Relaxed structures: amorphous Zr0.8Ga0.2O1.63N0.18 on 4H-SiC

The learned potential PET-MAD made the insulator by melting and quenching. DFT then relaxed each cell, the stacks only partly.

A periodic stack with two interfaces, and hydrogen caps where the channel is cut (C120Ga7H24N7O68Si120Zr28), relaxed in r2SCAN:
374
Lattice="9.2284 5.328 0 -9.2284 5.328 0 0 0 44.0694" pbc="T T T"
Si 0.008 0.004 0.039
Si -6.154 5.34 0.026
Si -0.018 5.327 -0.004
Si 3.052 5.332 0.023
Si 1.514 8 0.004
C -0.017 1.782 0.609
C 3.074 1.801 0.59
C -7.695 4.447 0.64
C -4.632 4.433 0.627
C -1.555 4.422 0.598
C 1.521 4.443 0.621
C 4.609 4.45 0.612
C 7.676 4.451 0.6
C -3.08 7.101 0.583
C -0.029 7.109 0.6
C 3.058 7.117 0.619
C 6.13 7.111 0.592
Si -3.079 1.777 2.504
Si -0.003 1.78 2.506
Si 3.077 1.785 2.492
Si -7.691 4.441 2.521
Si -4.618 4.436 2.513
Si -1.54 4.432 2.501
Si 1.536 4.436 2.506
Si 4.616 4.439 2.504
Si 7.686 4.44 2.506
Si -3.075 7.103 2.491
Si -0.008 7.103 2.501
Si 3.073 7.109 2.511
C -1.538 0.888 3.142
C 1.538 0.888 3.142
C -6.152 3.552 3.142
C -3.076 3.552 3.142
C 0 3.552 3.142
C 3.076 3.552 3.142
C 6.152 3.552 3.142
C -4.614 6.216 3.142
C -1.538 6.216 3.142
C 1.538 6.216 3.142
C 4.614 6.216 3.142
C 0 8.88 3.142
Si -1.538 0.888 5.036
Si 1.538 0.888 5.036
Si -6.152 3.552 5.036
Si -3.076 3.552 5.036
Si 0 3.552 5.036
Si 3.076 3.552 5.036
Si 6.152 3.552 5.036
Si -4.614 6.216 5.036
Si -1.538 6.216 5.036
Si 1.538 6.216 5.036
Si 4.614 6.216 5.036
Si 0 8.88 5.036
C -3.076 1.776 5.666
C 0 1.776 5.666
C 3.076 1.776 5.666
C -7.69 4.44 5.666
C -4.614 4.44 5.666
C -1.538 4.44 5.666
C 1.538 4.44 5.666
C 4.614 4.44 5.666
C 7.69 4.44 5.666
C -3.076 7.104 5.666
C 0 7.104 5.666
C 3.076 7.104 5.666
Si -3.076 1.776 7.554
Si 0 1.776 7.554
Si 3.076 1.776 7.554
Si -7.69 4.44 7.554
Si -4.614 4.44 7.554
Si -1.538 4.44 7.554
Si 1.538 4.44 7.554
Si 4.614 4.44 7.554
Si 7.69 4.44 7.554
Si -3.076 7.104 7.554
Si 0 7.104 7.554
Si 3.076 7.104 7.554
C 0 0 8.178
C -4.614 2.664 8.178
C -1.538 2.664 8.178
C 1.538 2.664 8.178
C 4.614 2.664 8.178
C -6.152 5.328 8.178
C -3.076 5.328 8.178
C 0 5.328 8.178
C 3.076 5.328 8.178
C 6.152 5.328 8.178
C -1.538 7.992 8.178
C 1.538 7.992 8.178
Si 0 0 10.071
Si -4.614 2.664 10.071
Si -1.538 2.664 10.071
Si 1.538 2.664 10.071
Si 4.614 2.664 10.071
Si -6.152 5.328 10.071
Si -3.076 5.328 10.071
Si 0 5.328 10.071
Si 3.076 5.328 10.071
Si 6.152 5.328 10.071
Si -1.538 7.992 10.071
Si 1.538 7.992 10.071
C -3.076 1.776 10.702
C 0 1.776 10.702
C 3.076 1.776 10.702
C -7.69 4.44 10.702
C -4.614 4.44 10.702
C -1.538 4.44 10.702
C 1.538 4.44 10.702
C 4.614 4.44 10.702
C 7.69 4.44 10.702
C -3.076 7.104 10.702
C 0 7.104 10.702
C 3.076 7.104 10.702
H -3.076 1.776 11.772
H 0 1.776 11.772
H 3.076 1.776 11.772
H -7.69 4.44 11.772
H -4.614 4.44 11.772
H -1.538 4.44 11.772
H 1.538 4.44 11.772
H 4.614 4.44 11.772
H 7.69 4.44 11.772
H -3.076 7.104 11.772
H 0 7.104 11.772
H 3.076 7.104 11.772
H -3.076 1.776 15.632
H 0 1.776 15.632
H 3.076 1.776 15.632
H -7.69 4.44 15.632
H -4.614 4.44 15.632
H -1.538 4.44 15.632
H 1.538 4.44 15.632
H 4.614 4.44 15.632
H 7.69 4.44 15.632
H -3.076 7.104 15.632
H 0 7.104 15.632
H 3.076 7.104 15.632
C -3.076 1.776 16.702
C 0 1.776 16.702
C 3.076 1.776 16.702
C -7.69 4.44 16.702
C -4.614 4.44 16.702
C -1.538 4.44 16.702
C 1.538 4.44 16.702
C 4.614 4.44 16.702
C 7.69 4.44 16.702
C -3.076 7.104 16.702
C 0 7.104 16.702
C 3.076 7.104 16.702
Si 0 0 17.333
Si -4.614 2.664 17.333
Si -1.538 2.664 17.333
Si 1.538 2.664 17.333
Si 4.614 2.664 17.333
Si -6.152 5.328 17.333
Si -3.076 5.328 17.333
Si 0 5.328 17.333
Si 3.076 5.328 17.333
Si 6.152 5.328 17.333
Si -1.538 7.992 17.333
Si 1.538 7.992 17.333
C 0 0 19.227
C -4.614 2.664 19.227
C -1.538 2.664 19.227
C 1.538 2.664 19.227
C 4.614 2.664 19.227
C -6.152 5.328 19.227
C -3.076 5.328 19.227
C 0 5.328 19.227
C 3.076 5.328 19.227
C 6.152 5.328 19.227
C -1.538 7.992 19.227
C 1.538 7.992 19.227
Si -3.076 1.776 19.85
Si 0 1.776 19.85
Si 3.076 1.776 19.85
Si -7.69 4.44 19.85
Si -4.614 4.44 19.85
Si -1.538 4.44 19.85
Si 1.538 4.44 19.85
Si 4.614 4.44 19.85
Si 7.69 4.44 19.85
Si -3.076 7.104 19.85
Si 0 7.104 19.85
Si 3.076 7.104 19.85
C -3.076 1.776 21.738
C 0 1.776 21.738
C 3.076 1.776 21.738
C -7.69 4.44 21.738
C -4.614 4.44 21.738
C -1.538 4.44 21.738
C 1.538 4.44 21.738
C 4.614 4.44 21.738
C 7.69 4.44 21.738
C -3.076 7.104 21.738
C 0 7.104 21.738
C 3.076 7.104 21.738
Si -1.538 0.888 22.369
Si 1.538 0.888 22.369
Si -6.152 3.552 22.369
Si -3.076 3.552 22.369
Si 0 3.552 22.369
Si 3.076 3.552 22.369
Si 6.152 3.552 22.369
Si -4.614 6.216 22.369
Si -1.538 6.216 22.369
Si 1.538 6.216 22.369
Si 4.614 6.216 22.369
Si 0 8.88 22.369
C -1.538 0.888 24.262
C 1.538 0.888 24.262
C -6.152 3.552 24.262
C -3.076 3.552 24.262
C 0 3.552 24.262
C 3.076 3.552 24.262
C 6.152 3.552 24.262
C -4.614 6.216 24.262
C -1.538 6.216 24.262
C 1.538 6.216 24.262
C 4.614 6.216 24.262
C 0 8.88 24.262
Si -3.076 1.779 24.906
Si 0.001 1.766 24.89
Si -7.691 4.442 24.871
Si -4.61 4.439 24.884
Si -1.533 4.438 24.898
Si 1.545 4.438 24.918
Si 4.614 4.444 24.937
Si 7.686 4.438 24.907
Si -6.148 7.104 24.89
Si -3.075 7.105 24.891
Si -0.001 7.101 24.894
Si 3.076 7.094 24.897
C -7.681 4.439 26.746
C 0.006 1.741 26.771
C -3.073 1.795 26.801
C -4.605 4.439 26.771
C -1.518 4.437 26.792
C 1.553 4.426 26.837
C -6.139 7.103 26.777
C -3.073 7.098 26.776
C 0.002 7.098 26.8
C 3.072 7.087 26.797
C -1.542 9.754 26.814
C 4.621 4.453 26.882
Si 1.543 8.001 27.345
Si 1.537 2.624 27.405
Si -4.622 2.675 27.389
Si -1.508 2.664 27.403
Si -6.142 5.327 27.356
Si -3.059 5.314 27.395
Si 0.011 5.315 27.445
Si -4.605 7.979 27.438
Si -1.548 7.971 27.404
Si 0.013 10.615 27.403
Si 3.068 5.329 27.527
Si 6.181 5.362 27.507
O 1.527 2.494 29.029
O -1.352 2.596 29.028
O -6.183 5.269 29.006
O -3.038 5.356 29.022
O 4.443 8.016 29.043
O 1.536 8.128 29.014
O 0.083 5.342 29.077
O -4.558 7.861 29.079
O -1.541 7.894 29.089
O 0.005 10.476 29.084
O 3.055 5.424 29.226
N 6.296 5.57 29.215
Ga 3.016 8.894 29.992
Zr -1.272 1.061 30.244
Zr -3.404 6.787 30.309
Zr 4.745 6.205 30.392
Zr -0.063 8.399 30.394
Zr 2.254 1.339 30.554
Zr 1.151 4.877 30.693
O -5.091 6.239 31.314
O 0.962 6.938 31.294
O 2.253 3.23 31.361
N -7.19 4.516 31.398
O -2.676 1.718 31.597
O 3.791 7.907 31.556
O 0.437 1.402 31.691
O 4.84 4.737 31.651
O -0.784 9.873 31.662
O -0.4 3.928 31.844
O -3.091 4.782 31.885
N -2.186 7.504 31.91
Zr -5.14 4.549 32.631
Zr -2.104 3.188 32.825
O 1.674 5.098 32.798
Zr -8.334 5.049 33.04
Ga -1.707 8.903 33.019
Zr 1.13 3.12 33.12
Ga -2.523 6.151 33.139
Zr 2.148 7.074 33.21
Ga 4.988 5.08 33.391
O -6.907 6.648 33.397
O -0.046 8.457 33.828
O -3.772 3.461 33.966
O -4.279 6.071 34.002
N 3.826 6.35 34.044
O 2.57 9.163 33.979
O 6.753 4.922 34.057
O -0.685 2.338 34.2
O 4.422 3.63 34.545
N -1.669 5.399 34.624
O 1.914 3.393 35.029
Zr -5.714 7.24 35.006
O 1.451 6.562 35.113
O -8.413 5.442 35.176
Zr 3.078 5.121 35.499
Zr -0.592 6.977 35.578
Zr -3.373 4.664 35.662
Ga -0.34 1.435 35.808
O -2.15 8.156 35.92
Ga 6.571 4.555 35.972
O -5.419 5.228 36.097
Zr 2.035 9.322 36.128
O 5.012 5.379 36.608
O -3.144 2.974 36.762
O 7.813 5.626 36.895
O 3.439 2.42 37.026
O 0.571 8.289 37.066
O 3.186 7.753 37.178
O -0.488 5.913 37.342
O 0.306 2.16 37.395
O 2.308 5.101 37.414
O -3.359 5.718 37.482
O -7.335 5.245 37.725
Zr 4.972 7.104 37.762
Zr 1.797 3.248 38.157
Zr -5.387 6.003 38.155
Zr 1.345 6.732 38.261
Zr -0.111 0.237 38.706
Zr -1.87 6.068 38.883
O 2.686 1.921 39.477
O 0.95 4.446 39.527
O -0.232 7.181 39.646
O -3.176 7.359 39.625
O -4.958 4.929 39.793
O 2.547 7 39.801
O 5.365 7.501 39.763
O 4.61 4.758 40.012
O -0.084 1.722 40.142
O -1.898 4.435 40.059
O -8.049 4.651 40.081
N 7.73 4.662 40.098
Zr 5.906 3.542 40.898
Zr -3.717 3.979 40.957
Zr 3.942 6.333 40.998
Zr -0.011 3.755 41.147
Zr 0.069 8.591 41.08
Zr -7.31 6.33 41.18
Ga 7.779 6.08 41.422
O -1.587 2.535 42.312
N 1.385 2.651 42.283
O 4.753 2.785 42.383
O -3.186 5.178 42.44
O -0.07 5.239 42.432
O -9.185 5.334 42.423
O 6.17 5.403 42.361
O 4.583 7.967 42.365
O 1.409 8.052 42.446
O -1.564 8.153 42.351
O -6.176 5.363 42.458
O 3.063 5.396 42.476
Si -1.56 2.646 44.034
Si 1.522 2.681 44.001
Si 4.621 2.682 44.007
Si -1.56 8.004 44.019
Si -3.099 5.314 44.057
Si 6.13 5.34 44.051
Si 4.582 7.997 44.05

A periodic stack with two interfaces, and hydrogen caps where the channel is cut (C120Ga7H24N7O68Si120Zr28), relaxed in r2SCAN:
374
Lattice="9.2284 5.328 0 -9.2284 5.328 0 0 0 43.5297" pbc="T T T"
Si -1.566 2.649 0.026
Si 1.545 2.644 0.021
Si -0.01 5.28 0.038
Si 6.152 5.303 0.013
Si 1.523 7.966 0.011
Si 4.593 7.951 0.009
Si -0.007 10.616 0.025
Si -3.079 5.3 0.055
Si -1.546 7.947 0.054
C 4.605 4.399 0.534
C -0.014 1.75 0.614
C -4.629 4.41 0.609
C 1.535 4.411 0.645
C -6.138 7.071 0.557
C -3.092 7.08 0.628
C -0.002 7.066 0.635
C 3.059 7.086 0.641
C 6.143 7.077 0.633
C -1.545 9.744 0.639
C 1.52 9.739 0.634
C -1.544 4.407 0.66
Si -0.004 1.77 2.514
Si -4.62 4.434 2.506
Si -1.537 4.433 2.532
Si 1.539 4.436 2.52
Si 4.612 4.427 2.475
Si -6.142 7.099 2.48
Si -3.085 7.103 2.509
Si 0.002 7.096 2.52
Si 3.072 7.102 2.516
Si 6.151 7.099 2.52
Si -1.539 9.766 2.523
Si 1.535 9.762 2.517
C -1.538 0.888 3.142
C 1.538 0.888 3.142
C -6.152 3.552 3.142
C -3.076 3.552 3.142
C 0 3.552 3.142
C 3.076 3.552 3.142
C 6.152 3.552 3.142
C -4.614 6.216 3.142
C -1.538 6.216 3.142
C 1.538 6.216 3.142
C 4.614 6.216 3.142
C 0 8.88 3.142
Si -1.538 0.888 5.036
Si 1.538 0.888 5.036
Si -6.152 3.552 5.036
Si -3.076 3.552 5.036
Si 0 3.552 5.036
Si 3.076 3.552 5.036
Si 6.152 3.552 5.036
Si -4.614 6.216 5.036
Si -1.538 6.216 5.036
Si 1.538 6.216 5.036
Si 4.614 6.216 5.036
Si 0 8.88 5.036
C -3.076 1.776 5.666
C 0 1.776 5.666
C 3.076 1.776 5.666
C -7.69 4.44 5.666
C -4.614 4.44 5.666
C -1.538 4.44 5.666
C 1.538 4.44 5.666
C 4.614 4.44 5.666
C 7.69 4.44 5.666
C -3.076 7.104 5.666
C 0 7.104 5.666
C 3.076 7.104 5.666
Si -3.076 1.776 7.554
Si 0 1.776 7.554
Si 3.076 1.776 7.554
Si -7.69 4.44 7.554
Si -4.614 4.44 7.554
Si -1.538 4.44 7.554
Si 1.538 4.44 7.554
Si 4.614 4.44 7.554
Si 7.69 4.44 7.554
Si -3.076 7.104 7.554
Si 0 7.104 7.554
Si 3.076 7.104 7.554
C 0 0 8.178
C -4.614 2.664 8.178
C -1.538 2.664 8.178
C 1.538 2.664 8.178
C 4.614 2.664 8.178
C -6.152 5.328 8.178
C -3.076 5.328 8.178
C 0 5.328 8.178
C 3.076 5.328 8.178
C 6.152 5.328 8.178
C -1.538 7.992 8.178
C 1.538 7.992 8.178
Si 0 0 10.071
Si -4.614 2.664 10.071
Si -1.538 2.664 10.071
Si 1.538 2.664 10.071
Si 4.614 2.664 10.071
Si -6.152 5.328 10.071
Si -3.076 5.328 10.071
Si 0 5.328 10.071
Si 3.076 5.328 10.071
Si 6.152 5.328 10.071
Si -1.538 7.992 10.071
Si 1.538 7.992 10.071
C -3.076 1.776 10.702
C 0 1.776 10.702
C 3.076 1.776 10.702
C -7.69 4.44 10.702
C -4.614 4.44 10.702
C -1.538 4.44 10.702
C 1.538 4.44 10.702
C 4.614 4.44 10.702
C 7.69 4.44 10.702
C -3.076 7.104 10.702
C 0 7.104 10.702
C 3.076 7.104 10.702
H -3.076 1.776 11.772
H 0 1.776 11.772
H 3.076 1.776 11.772
H -7.69 4.44 11.772
H -4.614 4.44 11.772
H -1.538 4.44 11.772
H 1.538 4.44 11.772
H 4.614 4.44 11.772
H 7.69 4.44 11.772
H -3.076 7.104 11.772
H 0 7.104 11.772
H 3.076 7.104 11.772
H -3.076 1.776 15.632
H 0 1.776 15.632
H 3.076 1.776 15.632
H -7.69 4.44 15.632
H -4.614 4.44 15.632
H -1.538 4.44 15.632
H 1.538 4.44 15.632
H 4.614 4.44 15.632
H 7.69 4.44 15.632
H -3.076 7.104 15.632
H 0 7.104 15.632
H 3.076 7.104 15.632
C -3.076 1.776 16.702
C 0 1.776 16.702
C 3.076 1.776 16.702
C -7.69 4.44 16.702
C -4.614 4.44 16.702
C -1.538 4.44 16.702
C 1.538 4.44 16.702
C 4.614 4.44 16.702
C 7.69 4.44 16.702
C -3.076 7.104 16.702
C 0 7.104 16.702
C 3.076 7.104 16.702
Si 0 0 17.333
Si -4.614 2.664 17.333
Si -1.538 2.664 17.333
Si 1.538 2.664 17.333
Si 4.614 2.664 17.333
Si -6.152 5.328 17.333
Si -3.076 5.328 17.333
Si 0 5.328 17.333
Si 3.076 5.328 17.333
Si 6.152 5.328 17.333
Si -1.538 7.992 17.333
Si 1.538 7.992 17.333
C 0 0 19.227
C -4.614 2.664 19.227
C -1.538 2.664 19.227
C 1.538 2.664 19.227
C 4.614 2.664 19.227
C -6.152 5.328 19.227
C -3.076 5.328 19.227
C 0 5.328 19.227
C 3.076 5.328 19.227
C 6.152 5.328 19.227
C -1.538 7.992 19.227
C 1.538 7.992 19.227
Si -3.076 1.776 19.85
Si 0 1.776 19.85
Si 3.076 1.776 19.85
Si -7.69 4.44 19.85
Si -4.614 4.44 19.85
Si -1.538 4.44 19.85
Si 1.538 4.44 19.85
Si 4.614 4.44 19.85
Si 7.69 4.44 19.85
Si -3.076 7.104 19.85
Si 0 7.104 19.85
Si 3.076 7.104 19.85
C -3.076 1.776 21.738
C 0 1.776 21.738
C 3.076 1.776 21.738
C -7.69 4.44 21.738
C -4.614 4.44 21.738
C -1.538 4.44 21.738
C 1.538 4.44 21.738
C 4.614 4.44 21.738
C 7.69 4.44 21.738
C -3.076 7.104 21.738
C 0 7.104 21.738
C 3.076 7.104 21.738
Si -1.538 0.888 22.369
Si 1.538 0.888 22.369
Si -6.152 3.552 22.369
Si -3.076 3.552 22.369
Si 0 3.552 22.369
Si 3.076 3.552 22.369
Si 6.152 3.552 22.369
Si -4.614 6.216 22.369
Si -1.538 6.216 22.369
Si 1.538 6.216 22.369
Si 4.614 6.216 22.369
Si 0 8.88 22.369
C -1.538 0.888 24.262
C 1.538 0.888 24.262
C -6.152 3.552 24.262
C -3.076 3.552 24.262
C 0 3.552 24.262
C 3.076 3.552 24.262
C 6.152 3.552 24.262
C -4.614 6.216 24.262
C -1.538 6.216 24.262
C 1.538 6.216 24.262
C 4.614 6.216 24.262
C 0 8.88 24.262
Si -3.074 1.783 24.896
Si 0.001 1.783 24.886
Si 3.081 1.783 24.904
Si -7.683 4.442 24.876
Si -4.617 4.435 24.901
Si -1.539 4.447 24.895
Si 1.53 4.441 24.901
Si 4.62 4.442 24.884
Si -3.071 7.107 24.909
Si 0 7.109 24.905
Si 3.076 7.113 24.88
Si -1.536 9.764 24.88
C -7.67 4.47 26.749
C -3.06 1.809 26.788
C 0.004 1.805 26.779
C 3.095 1.809 26.816
C -4.624 4.44 26.797
C 7.703 4.45 26.753
C -1.542 4.474 26.781
C 1.525 4.461 26.805
C 4.635 4.476 26.76
C -3.055 7.121 26.822
C 0.012 7.142 26.807
C 3.076 7.139 26.751
Si 0.013 0.009 27.34
Si 3.086 5.378 27.324
Si -1.533 2.713 27.392
Si 1.539 2.683 27.409
Si 4.654 2.717 27.444
Si -6.15 5.348 27.396
Si -3.094 5.326 27.405
Si 6.188 5.363 27.371
Si -1.52 8.032 27.442
Si 1.562 8.039 27.385
Si -0.021 5.374 27.473
Si 4.613 7.978 27.454
O -1.419 2.83 29.048
O -9.145 5.366 28.958
O 3.098 5.405 28.952
O 6.316 5.353 28.995
O 1.516 8.153 29.042
O 1.54 2.689 29.116
O -3.187 5.258 29.059
O -6.157 5.379 29.067
O 4.56 7.898 29.059
O -1.477 8.136 29.138
N 4.705 2.791 29.187
N -0.176 5.5 29.189
Ga 0.039 7.247 29.995
Zr 2.96 3.871 30.124
Zr -0.127 1.545 30.285
Zr 6.246 3.963 30.419
Ga -7.174 4.349 30.373
Zr -1.537 4.567 30.423
Zr -4.591 6.258 30.416
Ga 4.729 7.011 30.637
O 4.767 5.153 31.155
O 0.818 8.542 31.334
O -8.12 5.742 31.395
O 7.745 5.809 31.411
O -2.832 5.996 31.379
O -5.614 4.853 31.473
O 4.062 2.683 31.605
O -0.621 3.098 31.562
N -3.333 2.791 31.676
O 2.171 4.863 31.704
O 3.234 7.461 31.716
O -0.28 6.268 31.76
O -1.93 8.584 32.055
Zr 1.596 6.919 32.68
Zr -0.221 9.886 32.656
Zr -1.963 1.95 32.998
Zr -4.644 3.698 32.96
Zr 3.485 4.199 33.077
Zr -1.911 6.734 33.126
O -3.258 5.18 33.742
O 2.554 2.776 33.936
O 7.449 5.352 33.941
O 0.15 8.196 33.928
O 2.071 5.633 34.175
O 3.122 8.145 34.204
O 4.716 5.248 34.282
O -8.404 5.473 34.252
O -0.666 2.862 34.377
N -3.358 2.696 34.459
O -0.809 5.653 34.527
O -3.24 7.736 34.498
Zr 1.134 2.109 35.079
Zr -2.164 4.267 35.294
Zr 6.309 4.311 35.332
Zr 4.35 6.99 35.389
Ga -4.432 7.034 35.81
Zr 0.531 9.402 35.815
Zr 0.926 5.624 35.873
O -6.203 6.61 36.036
O -3.61 5.465 36.491
O 5.939 5.964 36.538
O 4.819 3.416 36.593
N 1.247 3.676 36.616
N -1.313 9.429 36.724
O 0.377 0.986 36.846
O 2.968 5.981 36.788
N 0.721 7.462 36.889
O -4.971 2.876 37.144
O -1.819 2.908 37.089
O -0.951 5.437 37.137
O -7.219 4.336 37.189
Zr 7.656 6.14 37.533
Ga -0.238 3.78 37.746
Ga 2.458 7.818 37.66
Zr -6.867 6.242 37.919
Zr 3.64 4.461 38.073
Zr -0.967 7.418 38.137
Zr -4.015 4.333 38.189
O 3.679 2.365 38.82
O -5.701 4.916 39.081
O 2.05 4.83 39.196
O 4.762 5.651 39.237
O -3.082 5.911 39.336
O -2.686 8.453 39.298
O -0.354 3.426 39.539
O 2.455 7.698 39.515
O -0.018 8.905 39.513
O 1.187 0.701 39.586
O -3.074 3.302 39.633
O 7.558 6.106 39.605
O -0.414 6.239 39.669
Ga -4.116 7.37 39.997
Zr 1.91 9.507 40.437
Zr -1.725 4.822 40.548
Zr 5.646 6.855 40.523
Zr 1.53 6.083 40.594
Zr -1.587 9.438 40.634
Zr 0.077 1.885 40.76
O -4.499 7.85 41.731
O 1.439 2.623 41.92
O -1.592 2.665 41.87
O -6.303 5.103 41.876
O -0.037 5.226 41.914
O 2.882 5.413 41.903
O 6.283 5.351 41.873
O 4.61 7.796 41.913
O 1.481 7.972 41.882
O -0.026 10.606 41.86
O -2.972 5.271 41.969
O -1.539 8.005 41.961
Si -4.594 7.93 43.365
Si -6.175 5.275 43.493
Si 3.047 5.316 43.515
